Relaxed structures from a DFT study of the reaction Al (adatom) + Si (top layer) → Al (top layer) + Si (adatom) (incorporation of an adatom) on clean Si(001)-2×1

They can include metastable forms and reference structures, such as a clean host or a free molecule. Learned potentials proposed many of the starting structures, and made any amorphous part.

A slab (AlH32Si112, net moment 1 μB), relaxed in r2SCAN+rVV10 with the first 64 atoms held:
145
Lattice="15.3748 0 0 0 15.3748 0 0 0 25" pbc="T T F"
H 1.922 0.789 6
H 5.766 0.789 6
H 9.609 0.789 6
H 13.453 0.789 6
H 1.922 3.055 6
H 5.766 3.055 6
H 9.609 3.055 6
H 13.453 3.055 6
H 1.922 4.633 6
H 5.766 4.633 6
H 9.609 4.633 6
H 13.453 4.633 6
H 1.922 6.899 6
H 5.766 6.899 6
H 9.609 6.899 6
H 13.453 6.899 6
H 1.922 8.476 6
H 5.766 8.476 6
H 9.609 8.476 6
H 13.453 8.476 6
H 1.922 10.742 6
H 5.766 10.742 6
H 9.609 10.742 6
H 13.453 10.742 6
H 1.922 12.32 6
H 5.766 12.32 6
H 9.609 12.32 6
H 13.453 12.32 6
H 1.922 14.586 6
H 5.766 14.586 6
H 9.609 14.586 6
H 13.453 14.586 6
Si 1.922 1.922 6.968
Si 5.766 1.922 6.968
Si 9.609 1.922 6.968
Si 13.453 1.922 6.968
Si 1.922 5.766 6.968
Si 5.766 5.766 6.968
Si 9.609 5.766 6.968
Si 13.453 5.766 6.968
Si 1.922 9.609 6.968
Si 5.766 9.609 6.968
Si 9.609 9.609 6.968
Si 13.453 9.609 6.968
Si 1.922 13.453 6.968
Si 5.766 13.453 6.968
Si 9.609 13.453 6.968
Si 13.453 13.453 6.968
Si 0 1.922 8.327
Si 3.844 1.922 8.327
Si 7.687 1.922 8.327
Si 11.531 1.922 8.327
Si 0 5.766 8.327
Si 3.844 5.766 8.327
Si 7.687 5.766 8.327
Si 11.531 5.766 8.327
Si 0 9.609 8.327
Si 3.844 9.609 8.327
Si 7.687 9.609 8.327
Si 11.531 9.609 8.327
Si 0 13.453 8.327
Si 3.844 13.453 8.327
Si 7.687 13.453 8.327
Si 11.531 13.453 8.327
Si 3.865 0.001 9.69
Si 7.63 0.003 9.687
Si 11.54 0.004 9.69
Si 15.315 -0.001 9.678
Si 3.902 3.84 9.674
Si 7.673 3.842 9.681
Si 11.594 3.838 9.679
Si 15.355 3.844 9.685
Si 3.858 7.691 9.68
Si 7.64 7.686 9.68
Si 11.566 7.693 9.674
Si 15.316 7.69 9.678
Si 3.902 11.531 9.683
Si 7.672 11.531 9.689
Si 11.575 11.527 9.697
Si 15.343 11.529 9.692
Si 1.892 -0.001 10.941
Si 1.952 3.843 10.937
Si 9.641 3.834 10.937
Si 1.893 7.69 10.941
Si 9.604 7.701 10.927
Si 1.945 11.532 10.938
Si 9.577 0.014 10.965
Si 9.622 11.521 10.978
Si 5.786 3.83 11.124
Si 13.477 3.85 11.142
Si 5.741 7.698 11.121
Si 13.44 7.697 11.137
Si 5.792 11.536 11.139
Si 13.428 15.367 11.132
Si 5.745 0.001 11.15
Si 13.463 11.517 11.16
Si 9.733 5.77 12.206
Si 1.923 1.923 12.265
Si 9.573 1.942 12.296
Si 1.932 5.765 12.264
Si 1.911 9.612 12.269
Si 9.641 9.586 12.299
Si 1.919 13.452 12.268
Si 9.599 13.461 12.285
Si 13.473 1.916 12.53
Si 5.741 5.768 12.497
Si 13.464 5.777 12.54
Si 5.746 9.609 12.542
Si 5.767 1.925 12.564
Si 13.415 9.596 12.58
Si 5.768 13.451 12.559
Si 13.448 13.454 12.551
Si 7.851 5.762 13.57
Si 0.112 1.812 13.805
Si 7.787 1.842 13.838
Si 3.735 2.029 13.802
Si 11.444 1.959 13.772
Si 3.747 5.659 13.801
Si 0.114 5.875 13.795
Si 11.454 5.9 13.792
Si 0.091 9.497 13.802
Si 7.772 9.562 13.798
Si 3.728 9.725 13.802
Si 3.734 13.344 13.804
Si 11.423 13.354 13.812
Si 0.103 13.556 13.802
Si 7.791 13.564 13.823
Si 11.384 9.551 13.85
Si 2.852 -0.001 14.538
Si 0.992 3.846 14.536
Si 2.858 7.69 14.531
Si 0.981 11.524 14.538
Si 8.715 11.553 14.566
Si 10.5 15.357 14.56
Si 8.632 7.632 14.843
Si 8.42 3.874 14.881
Si 10.813 3.922 14.881
Si 10.928 11.486 15.175
Si 8.283 0.008 15.276
Si 3.222 3.845 15.262
Si 0.639 7.685 15.254
Si 11.019 7.675 15.303
Si 3.207 11.534 15.268
Si 0.628 15.37 15.262
Al 7.907 5.807 16.337

A slab (AlH32Si112, net moment 1 μB), relaxed in r2SCAN+rVV10 with the first 64 atoms held:
145
Lattice="15.3748 0 0 0 15.3748 0 0 0 25" pbc="T T F"
H 1.922 0.789 6
H 5.766 0.789 6
H 9.609 0.789 6
H 13.453 0.789 6
H 1.922 3.055 6
H 5.766 3.055 6
H 9.609 3.055 6
H 13.453 3.055 6
H 1.922 4.633 6
H 5.766 4.633 6
H 9.609 4.633 6
H 13.453 4.633 6
H 1.922 6.899 6
H 5.766 6.899 6
H 9.609 6.899 6
H 13.453 6.899 6
H 1.922 8.476 6
H 5.766 8.476 6
H 9.609 8.476 6
H 13.453 8.476 6
H 1.922 10.742 6
H 5.766 10.742 6
H 9.609 10.742 6
H 13.453 10.742 6
H 1.922 12.32 6
H 5.766 12.32 6
H 9.609 12.32 6
H 13.453 12.32 6
H 1.922 14.586 6
H 5.766 14.586 6
H 9.609 14.586 6
H 13.453 14.586 6
Si 1.922 1.922 6.968
Si 5.766 1.922 6.968
Si 9.609 1.922 6.968
Si 13.453 1.922 6.968
Si 1.922 5.766 6.968
Si 5.766 5.766 6.968
Si 9.609 5.766 6.968
Si 13.453 5.766 6.968
Si 1.922 9.609 6.968
Si 5.766 9.609 6.968
Si 9.609 9.609 6.968
Si 13.453 9.609 6.968
Si 1.922 13.453 6.968
Si 5.766 13.453 6.968
Si 9.609 13.453 6.968
Si 13.453 13.453 6.968
Si 0 1.922 8.327
Si 3.844 1.922 8.327
Si 7.687 1.922 8.327
Si 11.531 1.922 8.327
Si 0 5.766 8.327
Si 3.844 5.766 8.327
Si 7.687 5.766 8.327
Si 11.531 5.766 8.327
Si 0 9.609 8.327
Si 3.844 9.609 8.327
Si 7.687 9.609 8.327
Si 11.531 9.609 8.327
Si 0 13.453 8.327
Si 3.844 13.453 8.327
Si 7.687 13.453 8.327
Si 11.531 13.453 8.327
Si 3.859 0 9.69
Si 7.629 0 9.683
Si 11.562 0.002 9.692
Si 15.33 0.004 9.697
Si 3.891 3.845 9.681
Si 7.673 3.84 9.68
Si 11.589 3.841 9.678
Si 15.339 3.838 9.674
Si 3.86 7.689 9.681
Si 7.63 7.691 9.674
Si 11.551 7.687 9.685
Si 15.312 7.693 9.679
Si 3.901 11.528 9.688
Si 7.666 11.53 9.69
Si 11.591 11.532 9.678
Si 15.365 11.527 9.69
Si 9.586 0 10.939
Si 1.925 3.828 10.927
Si 9.638 3.841 10.941
Si 1.891 7.698 10.935
Si 9.579 7.688 10.938
Si 9.639 11.533 10.941
Si 1.909 0.011 10.978
Si 1.953 11.52 10.965
Si 5.791 3.833 11.121
Si 13.465 3.833 11.137
Si 5.746 7.702 11.124
Si 13.429 7.681 11.142
Si 13.478 11.54 11.132
Si 5.74 15.37 11.139
Si 13.442 0.014 11.16
Si 5.787 11.53 11.151
Si 1.8 5.762 12.204
Si 1.89 1.945 12.3
Si 9.619 1.919 12.27
Si 9.598 5.766 12.264
Si 1.961 9.59 12.294
Si 9.609 9.608 12.265
Si 1.932 13.447 12.286
Si 9.613 13.454 12.268
Si 5.785 1.922 12.542
Si 5.792 5.765 12.496
Si 13.44 5.754 12.539
Si 13.432 9.615 12.529
Si 13.489 1.934 12.581
Si 5.767 9.606 12.565
Si 5.765 13.455 12.56
Si 13.457 13.452 12.551
Si 3.682 5.77 13.569
Si 7.803 1.806 13.803
Si 3.76 1.969 13.798
Si 11.439 2.034 13.803
Si 0.076 5.629 13.788
Si 11.416 5.655 13.796
Si 7.786 5.873 13.802
Si 7.799 9.501 13.803
Si 0.088 9.575 13.769
Si 3.746 9.691 13.838
Si 11.42 9.719 13.806
Si 3.741 13.344 13.822
Si 11.428 13.35 13.803
Si 0.107 13.553 13.811
Si 7.798 13.562 13.804
Si 0.146 1.978 13.851
Si 10.549 0.007 14.538
Si 8.672 3.841 14.533
Si 10.54 7.684 14.536
Si 8.681 11.532 14.537
Si 1.033 11.55 14.557
Si 2.817 15.354 14.568
Si 2.899 3.9 14.84
Si 0.723 7.609 14.87
Si 3.117 7.657 14.884
Si 0.604 0.045 15.177
Si 10.892 3.845 15.257
Si 0.513 3.856 15.299
Si 8.311 7.686 15.264
Si 3.248 11.524 15.274
Si 10.904 11.536 15.263
Si 8.323 15.372 15.269
Al 3.625 5.722 16.338

A slab (AlH32Si112, net moment 1 μB), relaxed in r2SCAN+rVV10 with the first 64 atoms held:
145
Lattice="15.3748 0 0 0 15.3748 0 0 0 25" pbc="T T F"
H 1.922 0.789 6
H 5.766 0.789 6
H 9.609 0.789 6
H 13.453 0.789 6
H 1.922 3.055 6
H 5.766 3.055 6
H 9.609 3.055 6
H 13.453 3.055 6
H 1.922 4.633 6
H 5.766 4.633 6
H 9.609 4.633 6
H 13.453 4.633 6
H 1.922 6.899 6
H 5.766 6.899 6
H 9.609 6.899 6
H 13.453 6.899 6
H 1.922 8.476 6
H 5.766 8.476 6
H 9.609 8.476 6
H 13.453 8.476 6
H 1.922 10.742 6
H 5.766 10.742 6
H 9.609 10.742 6
H 13.453 10.742 6
H 1.922 12.32 6
H 5.766 12.32 6
H 9.609 12.32 6
H 13.453 12.32 6
H 1.922 14.586 6
H 5.766 14.586 6
H 9.609 14.586 6
H 13.453 14.586 6
Si 1.922 1.922 6.968
Si 5.766 1.922 6.968
Si 9.609 1.922 6.968
Si 13.453 1.922 6.968
Si 1.922 5.766 6.968
Si 5.766 5.766 6.968
Si 9.609 5.766 6.968
Si 13.453 5.766 6.968
Si 1.922 9.609 6.968
Si 5.766 9.609 6.968
Si 9.609 9.609 6.968
Si 13.453 9.609 6.968
Si 1.922 13.453 6.968
Si 5.766 13.453 6.968
Si 9.609 13.453 6.968
Si 13.453 13.453 6.968
Si 0 1.922 8.327
Si 3.844 1.922 8.327
Si 7.687 1.922 8.327
Si 11.531 1.922 8.327
Si 0 5.766 8.327
Si 3.844 5.766 8.327
Si 7.687 5.766 8.327
Si 11.531 5.766 8.327
Si 0 9.609 8.327
Si 3.844 9.609 8.327
Si 7.687 9.609 8.327
Si 11.531 9.609 8.327
Si 0 13.453 8.327
Si 3.844 13.453 8.327
Si 7.687 13.453 8.327
Si 11.531 13.453 8.327
Si 3.902 -0.001 9.681
Si 7.667 0.002 9.686
Si 11.576 0.005 9.694
Si 15.349 0 9.685
Si 3.861 3.841 9.68
Si 7.642 3.844 9.684
Si 11.566 3.837 9.674
Si 15.316 3.842 9.68
Si 3.902 7.692 9.673
Si 7.673 7.69 9.682
Si 11.597 7.692 9.678
Si 15.359 7.689 9.683
Si 3.863 11.529 9.692
Si 7.629 11.528 9.69
Si 11.538 11.528 9.693
Si 15.307 11.53 9.683
Si 1.895 3.842 10.94
Si 9.609 3.841 10.932
Si 1.954 7.689 10.937
Si 9.643 7.712 10.934
Si 1.887 11.528 10.942
Si 1.946 15.371 10.937
Si 9.618 0.012 10.969
Si 9.574 11.518 10.968
Si 13.471 -0.001 11.145
Si 5.743 3.838 11.125
Si 13.435 3.841 11.141
Si 5.785 7.706 11.121
Si 13.484 7.69 11.138
Si 13.419 11.524 11.144
Si 5.789 15.365 11.138
Si 5.743 11.524 11.153
Si 9.73 5.774 12.203
Si 1.915 1.918 12.264
Si 9.621 1.949 12.293
Si 1.931 5.766 12.263
Si 1.917 9.606 12.272
Si 9.598 9.6 12.311
Si 1.917 13.452 12.267
Si 9.602 13.453 12.277
Si 5.739 1.918 12.537
Si 5.739 5.775 12.498
Si 13.464 5.767 12.538
Si 13.445 13.447 12.549
Si 13.446 1.92 12.554
Si 5.772 9.6 12.571
Si 13.436 9.604 12.556
Si 5.765 13.45 12.559
Si 7.848 5.783 13.57
Si 3.725 1.805 13.802
Si 11.414 1.849 13.808
Si 0.102 2.026 13.801
Si 7.76 1.952 13.797
Si 0.114 5.662 13.793
Si 3.744 5.878 13.803
Si 11.452 5.882 13.787
Si 3.735 9.499 13.805
Si 11.419 9.464 13.838
Si 0.096 9.71 13.805
Si 7.799 9.673 13.837
Si 0.099 13.345 13.802
Si 7.79 13.324 13.817
Si 11.417 13.529 13.801
Si 3.732 13.558 13.803
Si 2.856 3.844 14.526
Si 0.99 7.688 14.545
Si 2.844 11.528 14.533
Si 10.542 11.494 14.541
Si 0.986 15.372 14.537
Si 8.71 15.331 14.561
Si 10.867 3.883 14.847
Si 8.577 7.668 14.82
Si 8.479 3.909 14.901
Si 0.636 3.846 15.25
Si 10.923 15.37 15.223
Si 10.977 7.639 15.327
Si 3.221 7.688 15.269
Si 0.621 11.528 15.257
Si 8.322 11.51 15.258
Si 3.211 15.369 15.268
Al 7.925 5.839 16.342

A slab (AlH32Si112, net moment 1 μB), relaxed in r2SCAN+rVV10 with the first 64 atoms held:
145
Lattice="15.3748 0 0 0 15.3748 0 0 0 25" pbc="T T F"
H 1.922 0.789 6
H 5.766 0.789 6
H 9.609 0.789 6
H 13.453 0.789 6
H 1.922 3.055 6
H 5.766 3.055 6
H 9.609 3.055 6
H 13.453 3.055 6
H 1.922 4.633 6
H 5.766 4.633 6
H 9.609 4.633 6
H 13.453 4.633 6
H 1.922 6.899 6
H 5.766 6.899 6
H 9.609 6.899 6
H 13.453 6.899 6
H 1.922 8.476 6
H 5.766 8.476 6
H 9.609 8.476 6
H 13.453 8.476 6
H 1.922 10.742 6
H 5.766 10.742 6
H 9.609 10.742 6
H 13.453 10.742 6
H 1.922 12.32 6
H 5.766 12.32 6
H 9.609 12.32 6
H 13.453 12.32 6
H 1.922 14.586 6
H 5.766 14.586 6
H 9.609 14.586 6
H 13.453 14.586 6
Si 1.922 1.922 6.968
Si 5.766 1.922 6.968
Si 9.609 1.922 6.968
Si 13.453 1.922 6.968
Si 1.922 5.766 6.968
Si 5.766 5.766 6.968
Si 9.609 5.766 6.968
Si 13.453 5.766 6.968
Si 1.922 9.609 6.968
Si 5.766 9.609 6.968
Si 9.609 9.609 6.968
Si 13.453 9.609 6.968
Si 1.922 13.453 6.968
Si 5.766 13.453 6.968
Si 9.609 13.453 6.968
Si 13.453 13.453 6.968
Si 0 1.922 8.327
Si 3.844 1.922 8.327
Si 7.687 1.922 8.327
Si 11.531 1.922 8.327
Si 0 5.766 8.327
Si 3.844 5.766 8.327
Si 7.687 5.766 8.327
Si 11.531 5.766 8.327
Si 0 9.609 8.327
Si 3.844 9.609 8.327
Si 7.687 9.609 8.327
Si 11.531 9.609 8.327
Si 0 13.453 8.327
Si 3.844 13.453 8.327
Si 7.687 13.453 8.327
Si 11.531 13.453 8.327
Si 7.638 0.007 9.696
Si 11.544 0.006 9.694
Si 15.301 0.005 9.688
Si 3.901 3.838 9.673
Si 7.67 3.837 9.68
Si 11.594 3.837 9.678
Si 15.361 3.838 9.679
Si 3.858 7.694 9.676
Si 7.636 7.691 9.682
Si 11.556 7.695 9.678
Si 15.321 7.693 9.673
Si 3.911 11.527 9.687
Si 7.669 11.527 9.691
Si 11.574 11.524 9.699
Si 15.357 11.534 9.682
Si 3.855 15.372 9.682
Si 1.885 -0.001 10.94
Si 1.952 3.842 10.937
Si 9.639 3.818 10.933
Si 1.895 7.69 10.937
Si 9.594 7.699 10.939
Si 1.952 11.534 10.939
Si 9.592 0.022 10.982
Si 9.615 11.507 10.982
Si 5.782 3.827 11.122
Si 13.486 3.834 11.127
Si 5.736 7.7 11.12
Si 13.442 7.706 11.121
Si 13.48 11.547 11.136
Si 5.733 15.359 11.134
Si 13.413 0.022 11.16
Si 5.8 11.516 11.156
Si 9.661 5.757 12.193
Si 1.909 1.922 12.265
Si 9.599 1.95 12.338
Si 1.93 5.766 12.261
Si 1.929 9.612 12.263
Si 9.618 9.573 12.333
Si 1.918 13.453 12.27
Si 9.602 13.451 12.273
Si 5.739 1.903 12.535
Si 5.729 5.771 12.483
Si 13.498 5.768 12.488
Si 13.472 9.629 12.535
Si 13.425 1.948 12.59
Si 5.774 9.587 12.58
Si 5.762 13.441 12.553
Si 13.449 13.468 12.551
Si 7.799 5.727 13.599
Si 11.475 5.741 13.672
Si 0.098 1.819 13.809
Si 7.754 1.777 13.788
Si 3.724 2.025 13.797
Si 3.744 5.657 13.795
Si 0.115 5.874 13.789
Si 0.115 9.505 13.795
Si 3.735 9.717 13.807
Si 11.458 9.723 13.788
Si 3.734 13.343 13.807
Si 11.415 13.399 13.794
Si 7.792 13.522 13.801
Si 0.102 13.563 13.807
Si 11.406 2.083 13.918
Si 7.79 9.48 13.898
Si 0.995 3.847 14.533
Si 2.853 7.684 14.531
Si 0.991 11.534 14.538
Si 2.846 15.372 14.539
Si 10.5 0.038 14.56
Si 8.712 11.514 14.564
Si 8.256 3.804 14.818
Si 10.927 7.69 14.791
Si 8.576 7.489 14.995
Si 10.741 4.043 15.144
Si 10.93 11.555 15.209
Si 8.281 15.348 15.237
Si 0.623 0.002 15.265
Si 3.222 3.844 15.256
Si 0.628 7.686 15.253
Si 3.215 11.531 15.268
Al 8.938 5.392 16.483

A slab (AlH32Si112, net moment 1 μB), relaxed in r2SCAN+rVV10 with the first 64 atoms held:
145
Lattice="15.3748 0 0 0 15.3748 0 0 0 25" pbc="T T F"
H 1.922 0.789 6
H 5.766 0.789 6
H 9.609 0.789 6
H 13.453 0.789 6
H 1.922 3.055 6
H 5.766 3.055 6
H 9.609 3.055 6
H 13.453 3.055 6
H 1.922 4.633 6
H 5.766 4.633 6
H 9.609 4.633 6
H 13.453 4.633 6
H 1.922 6.899 6
H 5.766 6.899 6
H 9.609 6.899 6
H 13.453 6.899 6
H 1.922 8.476 6
H 5.766 8.476 6
H 9.609 8.476 6
H 13.453 8.476 6
H 1.922 10.742 6
H 5.766 10.742 6
H 9.609 10.742 6
H 13.453 10.742 6
H 1.922 12.32 6
H 5.766 12.32 6
H 9.609 12.32 6
H 13.453 12.32 6
H 1.922 14.586 6
H 5.766 14.586 6
H 9.609 14.586 6
H 13.453 14.586 6
Si 1.922 1.922 6.968
Si 5.766 1.922 6.968
Si 9.609 1.922 6.968
Si 13.453 1.922 6.968
Si 1.922 5.766 6.968
Si 5.766 5.766 6.968
Si 9.609 5.766 6.968
Si 13.453 5.766 6.968
Si 1.922 9.609 6.968
Si 5.766 9.609 6.968
Si 9.609 9.609 6.968
Si 13.453 9.609 6.968
Si 1.922 13.453 6.968
Si 5.766 13.453 6.968
Si 9.609 13.453 6.968
Si 13.453 13.453 6.968
Si 0 1.922 8.327
Si 3.844 1.922 8.327
Si 7.687 1.922 8.327
Si 11.531 1.922 8.327
Si 0 5.766 8.327
Si 3.844 5.766 8.327
Si 7.687 5.766 8.327
Si 11.531 5.766 8.327
Si 0 9.609 8.327
Si 3.844 9.609 8.327
Si 7.687 9.609 8.327
Si 11.531 9.609 8.327
Si 0 13.453 8.327
Si 3.844 13.453 8.327
Si 7.687 13.453 8.327
Si 11.531 13.453 8.327
Si 3.857 0 9.683
Si 7.627 0 9.679
Si 11.553 0 9.69
Si 15.313 0 9.684
Si 3.883 3.84 9.674
Si 7.68 3.839 9.676
Si 11.599 3.847 9.696
Si 15.347 3.848 9.698
Si 3.851 7.687 9.676
Si 7.635 7.687 9.671
Si 11.572 7.687 9.682
Si 15.309 7.687 9.686
Si 3.882 11.534 9.674
Si 7.68 11.535 9.676
Si 11.599 11.527 9.696
Si 15.348 11.527 9.698
Si 1.893 0 10.943
Si 9.579 0 10.941
Si 1.888 7.687 10.943
Si 9.6 7.688 10.915
Si 9.639 3.844 10.954
Si 1.939 3.855 10.958
Si 1.939 11.519 10.959
Si 9.639 11.532 10.953
Si 5.739 -0.001 11.129
Si 5.785 3.804 11.089
Si 5.742 7.687 11.103
Si 5.785 11.57 11.089
Si 13.431 0 11.153
Si 13.478 3.868 11.184
Si 13.435 7.687 11.17
Si 13.477 11.507 11.185
Si 9.653 5.786 12.249
Si 9.652 9.59 12.248
Si 1.925 1.921 12.268
Si 9.61 1.918 12.277
Si 1.925 5.78 12.281
Si 1.924 9.594 12.281
Si 1.925 13.453 12.27
Si 9.61 13.458 12.278
Si 5.765 1.913 12.537
Si 5.736 5.727 12.451
Si 5.735 9.647 12.452
Si 5.765 13.461 12.536
Si 13.468 1.924 12.568
Si 13.465 5.797 12.625
Si 13.464 9.576 12.626
Si 13.468 13.45 12.568
Si 3.754 5.677 13.732
Si 7.757 5.779 13.66
Si 7.756 9.594 13.66
Si 3.754 9.697 13.733
Si 0.129 1.827 13.82
Si 7.783 1.795 13.803
Si 3.747 2.028 13.793
Si 11.429 2.017 13.811
Si 3.749 13.347 13.794
Si 11.43 13.358 13.813
Si 0.128 13.546 13.821
Si 7.783 13.578 13.802
Si 11.372 5.737 13.852
Si 0.162 5.92 13.881
Si 0.161 9.453 13.881
Si 11.371 9.637 13.851
Si 2.87 0 14.54
Si 10.53 0 14.55
Si 8.684 3.81 14.521
Si 1.032 3.864 14.536
Si 1.03 11.509 14.536
Si 8.683 11.563 14.52
Si 3.318 7.687 14.91
Si 8.168 7.687 14.991
Si 10.676 7.687 15.032
Si 3.268 3.869 15.215
Si 10.889 3.852 15.225
Si 3.267 11.505 15.214
Si 10.888 11.522 15.224
Si 0.651 0 15.264
Si 8.301 -0.001 15.275
Si 0.799 7.686 15.428
Al 5.698 7.687 15.705

A slab (AlH32Si112, net moment 1 μB), relaxed in r2SCAN+rVV10 with the first 64 atoms held:
145
Lattice="15.3748 0 0 0 15.3748 0 0 0 25" pbc="T T F"
H 1.922 0.789 6
H 5.766 0.789 6
H 9.609 0.789 6
H 13.453 0.789 6
H 1.922 3.055 6
H 5.766 3.055 6
H 9.609 3.055 6
H 13.453 3.055 6
H 1.922 4.633 6
H 5.766 4.633 6
H 9.609 4.633 6
H 13.453 4.633 6
H 1.922 6.899 6
H 5.766 6.899 6
H 9.609 6.899 6
H 13.453 6.899 6
H 1.922 8.476 6
H 5.766 8.476 6
H 9.609 8.476 6
H 13.453 8.476 6
H 1.922 10.742 6
H 5.766 10.742 6
H 9.609 10.742 6
H 13.453 10.742 6
H 1.922 12.32 6
H 5.766 12.32 6
H 9.609 12.32 6
H 13.453 12.32 6
H 1.922 14.586 6
H 5.766 14.586 6
H 9.609 14.586 6
H 13.453 14.586 6
Si 1.922 1.922 6.968
Si 5.766 1.922 6.968
Si 9.609 1.922 6.968
Si 13.453 1.922 6.968
Si 1.922 5.766 6.968
Si 5.766 5.766 6.968
Si 9.609 5.766 6.968
Si 13.453 5.766 6.968
Si 1.922 9.609 6.968
Si 5.766 9.609 6.968
Si 9.609 9.609 6.968
Si 13.453 9.609 6.968
Si 1.922 13.453 6.968
Si 5.766 13.453 6.968
Si 9.609 13.453 6.968
Si 13.453 13.453 6.968
Si 0 1.922 8.327
Si 3.844 1.922 8.327
Si 7.687 1.922 8.327
Si 11.531 1.922 8.327
Si 0 5.766 8.327
Si 3.844 5.766 8.327
Si 7.687 5.766 8.327
Si 11.531 5.766 8.327
Si 0 9.609 8.327
Si 3.844 9.609 8.327
Si 7.687 9.609 8.327
Si 11.531 9.609 8.327
Si 0 13.453 8.327
Si 3.844 13.453 8.327
Si 7.687 13.453 8.327
Si 11.531 13.453 8.327
Si 3.851 0.004 9.675
Si 7.649 0.003 9.673
Si 3.904 3.844 9.679
Si 7.675 3.844 9.682
Si 11.593 3.844 9.685
Si 15.352 3.844 9.692
Si 3.85 7.683 9.675
Si 7.649 7.684 9.673
Si 11.559 7.692 9.699
Si 15.306 7.691 9.697
Si 3.895 11.531 9.67
Si 7.68 11.531 9.674
Si 11.598 11.531 9.686
Si 15.333 11.531 9.683
Si 11.56 15.37 9.698
Si 15.307 15.371 9.697
Si 1.952 3.843 10.942
Si 9.639 3.844 10.944
Si 1.932 11.531 10.916
Si 9.643 11.531 10.94
Si 1.892 0 10.954
Si 1.892 7.686 10.954
Si 9.592 7.698 10.959
Si 9.593 15.364 10.958
Si 5.745 0.039 11.085
Si 5.793 3.844 11.126
Si 5.745 7.649 11.085
Si 5.789 11.531 11.099
Si 13.474 3.844 11.157
Si 13.428 7.712 11.187
Si 13.471 11.532 11.173
Si 13.428 15.351 11.187
Si 1.88 9.628 12.249
Si 1.881 13.433 12.25
Si 1.922 1.925 12.278
Si 9.607 1.921 12.268
Si 1.922 5.761 12.278
Si 9.606 5.765 12.27
Si 9.604 9.625 12.278
Si 9.604 13.437 12.278
Si 5.795 9.571 12.446
Si 5.795 13.492 12.446
Si 5.767 1.93 12.532
Si 5.767 5.758 12.531
Si 13.437 1.919 12.573
Si 13.437 5.769 12.572
Si 13.439 9.642 12.629
Si 13.439 13.421 12.629
Si 7.773 9.522 13.728
Si 3.778 9.625 13.658
Si 3.779 13.439 13.659
Si 7.773 13.541 13.727
Si 0.104 1.828 13.814
Si 7.781 1.816 13.789
Si 3.753 2.048 13.801
Si 11.399 2.015 13.824
Si 3.753 5.642 13.8
Si 11.4 5.673 13.825
Si 0.103 5.859 13.814
Si 7.78 5.871 13.792
Si 0.16 9.58 13.853
Si 11.364 9.765 13.88
Si 11.364 13.298 13.88
Si 0.16 13.483 13.855
Si 2.856 0.034 14.521
Si 1.007 3.844 14.55
Si 8.656 3.844 14.538
Si 2.857 7.656 14.521
Si 10.493 7.71 14.536
Si 10.49 15.353 14.535
Si 8.197 11.531 14.909
Si 0.86 11.531 15.026
Si 3.363 11.532 14.989
Si 0.651 7.695 15.224
Si 8.255 7.714 15.212
Si 8.254 15.348 15.211
Si 0.652 15.368 15.227
Si 3.236 3.845 15.274
Si 10.873 3.844 15.265
Si 10.723 11.532 15.427
Al 5.822 11.531 15.71
